Relaxed structures: Pnma SrCaSi(100) on Pnma ScAlO3(110)

1 cell of SrCaSi(100) on 1 of ScAlO3(110), with [010] along [001]; the film is strained by +0.3% and −2.5% in the plane and +0.8% along its normal. The learned potential PET-MAD placed the film on the substrate, for up to three pairs of terminations. DFT then relaxed up to 6 Å on each side of the interface, with the rest of the substrate held and the rest of the film rigid, and the same atoms of each slab alone.

The interface (18 Al, 12 Ca, 54 O, 18 Sc, 12 Si and 12 Sr atoms), relaxed in r2SCAN+rVV10:
126
Lattice="4.9255 0 0 0 8.8816 0 0 0 57.6" pbc="T T F"
O 2.222 8.846 7.293
Sc 2.658 1.879 7.477
O 4.632 1.795 7.639
O 3.269 3.928 7.911
Al 4.838 3.369 8.633
Al 2.444 7.834 8.663
O 1.549 2.369 9.128
O 0.601 4.911 9.266
Sc 0.146 0.689 9.361
O 3.297 6.521 9.47
O 0.899 7.657 9.532
Sc 2.523 4.582 9.687
O 3.107 0.279 9.752
O 4.035 2.71 10.132
Al 4.898 6.27 10.441
Al 2.482 1.861 10.714
O 0.993 0.883 11.22
Sc 2.352 7.919 11.424
O 1.874 3.455 11.471
O 3.973 5.014 11.577
O 1.473 6.071 11.661
O 4.327 7.622 11.815
Sc 4.834 3.153 12.002
O 3.418 1.281 12.194
Al 4.923 0.325 12.722
Al 2.46 4.788 12.667
O 1.522 8.266 13.277
Sc 0.104 6.443 13.47
O 0.585 1.919 13.583
O 3.404 3.487 13.742
O 0.941 4.528 13.788
O 3.048 6.096 13.947
Sc 2.567 1.573 14.06
O 3.984 8.63 14.253
Al 0 3.24 14.821
Al 2.463 7.68 14.821
O 0.941 6.73 15.389
Sc 2.359 4.907 15.582
O 1.878 0.383 15.695
O 3.984 1.951 15.855
O 1.522 2.992 15.9
O 4.34 4.56 16.059
Sc 4.822 0.036 16.172
O 3.404 7.094 16.366
Al 2.463 1.703 16.933
Al 0 6.144 16.933
O 1.522 5.194 17.501
Sc 0.104 3.37 17.694
O 0.585 7.729 17.808
O 3.404 0.415 17.967
O 0.941 1.456 18.012
O 3.048 3.023 18.172
Sc 2.567 7.382 18.285
O 3.984 5.558 18.478
Al 0 0.167 19.046
Al 2.463 4.608 19.046
O 0.941 3.658 19.613
Sc 2.359 1.834 19.807
O 1.878 6.193 19.92
O 3.984 7.76 20.079
O 1.522 8.802 20.125
O 4.34 1.488 20.284
Sc 4.822 5.846 20.397
O 3.404 4.022 20.59
Al 4.921 3.08 21.152
Al 2.469 7.502 21.174
O 1.506 2.121 21.686
Sc 0.109 0.256 21.86
O 0.586 4.664 22.05
O 3.433 6.232 22.227
O 0.958 7.253 22.263
O 3.071 8.831 22.363
Sc 2.56 4.356 22.516
O 3.94 2.523 22.676
Al 2.455 1.542 23.185
Al 0.037 5.98 23.37
O 0.971 0.602 23.717
O 1.823 3.143 24.106
Sc 2.42 7.65 24.06
O 4.008 4.712 24.39
O 1.609 5.719 24.407
Sc 4.748 2.744 24.562
O 4.36 7.358 24.571
O 3.447 0.875 24.74
Al 0.14 0.07 25.215
Al 2.466 4.34 25.382
O 1.607 8.125 25.95
O 0.649 1.645 26.109
O 3.403 3.007 26.164
Sc 2.493 1.108 26.535
Sr 4.898 6.231 26.625
Ca 4.746 2.919 27.879
Si 2.151 4.733 28.241
Si 4.302 0.17 28.719
Ca 1.92 7.616 29.118
Sr 2.083 2.178 30.41
Sr 4.397 5.518 30.607
Ca 4.433 0.027 31.692
Si 1.96 7.358 32.333
Si 4.422 2.917 32.639
Ca 1.957 4.481 33.31
Sr 1.958 0.981 34.346
Sr 4.424 6.652 34.689
Ca 4.422 3.149 35.722
Si 1.958 4.715 36.394
Si 4.422 0.274 36.703
Ca 1.96 7.593 37.376
Sr 1.96 2.21 38.41
Sr 4.42 5.42 38.75
Ca 4.422 0.041 39.787
Si 1.96 7.358 40.461
Si 4.422 2.917 40.767
Ca 1.957 4.481 41.439
Sr 1.958 0.981 42.474
Sr 4.424 6.652 42.817
Ca 4.422 3.149 43.851
Si 1.958 4.715 44.523
Si 4.422 0.274 44.832
Ca 1.961 7.571 45.444
Sr 1.962 2.188 46.544
Sr 4.421 5.396 46.923
Ca 4.424 8.819 47.887
Si 1.962 7.35 48.421
Si 4.416 2.838 49.066
Ca 1.95 4.726 49.666
Sr 1.951 1.023 50.305

The strained slab of Pnma SrCaSi(100) alone (12 Ca, 12 Si and 12 Sr atoms), relaxed in r2SCAN+rVV10:
36
Lattice="4.9255 0 0 0 8.8816 0 0 0 38.4" pbc="T T F"
Sr 4.409 6.648 7.465
Ca 4.409 2.944 8.063
Si 1.946 4.853 8.698
Si 4.41 0.333 9.344
Ca 1.946 7.744 9.872
Sr 1.946 2.296 10.82
Sr 4.408 5.495 11.251
Ca 4.409 0.125 12.314
Si 1.946 7.4 12.95
Si 4.409 2.959 13.256
Ca 1.944 4.523 13.928
Sr 1.945 1.023 14.963
Sr 4.411 6.694 15.306
Ca 4.409 3.191 16.339
Si 1.945 4.757 17.011
Si 4.408 0.316 17.321
Ca 1.947 7.635 17.993
Sr 1.946 2.252 19.027
Sr 4.406 5.462 19.367
Ca 4.409 0.083 20.404
Si 1.946 7.4 21.078
Si 4.409 2.959 21.384
Ca 1.944 4.523 22.056
Sr 1.945 1.023 23.091
Sr 4.411 6.694 23.434
Ca 4.409 3.191 24.468
Si 1.945 4.757 25.14
Si 4.408 0.316 25.449
Ca 1.947 7.613 26.061
Sr 1.948 2.231 27.161
Sr 4.407 5.439 27.54
Ca 4.411 8.861 28.504
Si 1.949 7.392 29.038
Si 4.403 2.88 29.683
Ca 1.937 4.768 30.284
Sr 1.937 1.065 30.922

The interface (18 Al, 12 Ca, 54 O, 18 Sc, 12 Si and 12 Sr atoms), relaxed in r2SCAN+rVV10:
126
Lattice="4.9255 0 0 0 8.8816 0 0 0 57.6" pbc="T T F"
O 1.853 6.829 6.696
O 4.201 8.263 7.139
Sc 0.083 6.394 7.19
O 3.869 4.434 7.286
Al 2.651 7.757 7.948
Al 0.103 3.493 8.181
O 1.282 2.21 8.292
Sc 0.035 0.516 8.668
O 0.82 5.021 8.798
O 3.518 6.539 9.007
O 2.977 0.311 9.14
Sc 2.766 4.671 9.104
O 1.039 7.615 9.062
O 3.895 2.799 9.397
Al 2.361 1.868 9.962
Al 0.09 6.303 10.073
O 0.885 0.933 10.605
O 1.83 3.464 10.8
Sc 2.368 8.005 10.825
O 4.013 4.973 11.017
O 1.533 6.104 11.179
O 4.342 7.624 11.272
Sc 4.799 3.058 11.388
O 3.37 1.282 11.563
Al 4.916 0.327 12.141
Al 2.453 4.769 12.098
O 1.522 8.266 12.702
Sc 0.104 6.443 12.895
O 0.585 1.919 13.008
O 3.404 3.487 13.167
O 0.941 4.528 13.213
O 3.048 6.096 13.372
Sc 2.567 1.573 13.485
O 3.984 8.63 13.679
Al 0 3.24 14.246
Al 2.463 7.68 14.246
O 0.941 6.73 14.814
Sc 2.359 4.907 15.007
O 1.878 0.383 15.12
O 3.984 1.951 15.28
O 1.522 2.992 15.325
O 4.34 4.56 15.484
Sc 4.822 0.036 15.598
O 3.404 7.094 15.791
Al 2.463 1.703 16.359
Al 0 6.144 16.359
O 1.522 5.194 16.926
Sc 0.104 3.37 17.119
O 0.585 7.729 17.233
O 3.404 0.415 17.392
O 0.941 1.456 17.437
O 3.048 3.023 17.597
Sc 2.567 7.382 17.71
O 3.984 5.558 17.903
Al 0 0.167 18.471
Al 2.463 4.608 18.471
O 0.941 3.658 19.039
Sc 2.359 1.834 19.232
O 1.878 6.193 19.345
O 3.984 7.76 19.504
O 1.522 8.802 19.55
O 4.34 1.488 19.709
Sc 4.822 5.846 19.822
O 3.404 4.022 20.015
Al 0.007 3.076 20.586
Al 2.466 7.512 20.605
O 1.567 2.126 21.145
Sc 0.129 0.344 21.321
O 0.567 4.657 21.445
O 3.378 6.2 21.583
O 0.899 7.302 21.68
Sc 2.542 4.273 21.888
O 3.105 8.811 21.903
O 4.052 2.443 22.123
Al 2.565 1.527 22.749
Al 4.824 5.953 22.714
O 1.039 0.582 23.271
Sc 2.224 7.584 23.496
O 1.911 3.064 23.571
O 3.858 4.609 23.628
O 1.439 5.73 23.662
O 4.136 7.231 24.004
Sc 4.869 2.872 24.099
O 3.66 1.146 24.424
Al 4.878 8.769 24.514
Al 2.267 4.529 24.689
O 1.228 7.918 25.357
O 0.774 4.025 25.637
Sc 4.901 5.917 25.916
O 2.994 5.39 26.028
Sr 2.399 8.168 27.432
Ca 2.268 4.327 27.878
Si 0.028 6.378 28.635
Si 2.433 1.826 29.379
Ca 4.894 0.375 29.861
Sr 4.844 3.807 30.776
Sr 2.423 6.996 31.227
Ca 2.417 1.624 32.309
Si 4.884 0.012 32.933
Si 2.421 4.452 33.24
Ca 4.882 6.016 33.911
Sr 4.883 2.517 34.947
Sr 2.423 8.188 35.289
Ca 2.421 4.685 36.323
Si 4.883 6.25 36.995
Si 2.421 1.81 37.304
Ca 4.885 0.247 37.977
Sr 4.884 3.746 39.011
Sr 2.419 6.955 39.351
Ca 2.421 1.577 40.388
Si 4.884 0.012 41.062
Si 2.421 4.452 41.368
Ca 4.882 6.016 42.04
Sr 4.883 2.517 43.075
Sr 2.423 8.188 43.418
Ca 2.421 4.685 44.451
Si 4.883 6.25 45.123
Si 2.421 1.81 45.433
Ca 4.885 0.225 46.044
Sr 4.886 3.724 47.144
Sr 2.42 6.932 47.524
Ca 2.423 1.473 48.488
Si 4.887 0.004 49.022
Si 2.416 4.374 49.667
Ca 4.875 6.261 50.267
Sr 4.875 2.559 50.906
